Relaxed structures from a DFT study of gaseous PF2; name: phosphorus difluoride

They can include metastable forms and fragments. An ion may have rearranged or come apart. Learned potentials proposed many of the starting structures.

The neutral form of PF2 (2 F and 1 P atoms, doublet), relaxed in ωB97X-D3(BJ):
3
pbc="F F F"
P -0.362 0.219 -0.544
F -0.52 0.546 1.002
F 0.882 -0.765 -0.458

The cation of PF2 (2 F and 1 P atoms, charge +1, singlet), relaxed in ωB97X-D3(BJ):
3
pbc="F F F"
P -0.373 0.145 -0.484
F -0.503 0.555 0.961
F 0.876 -0.7 -0.477

The anion of PF2 (2 F and 1 P atoms, charge -1, singlet), relaxed in ωB97X-D3(BJ):
3
pbc="F F F"
P -0.701 0.186 -0.208
F 0.718 1.079 -0.087
F -0.017 -1.265 0.295
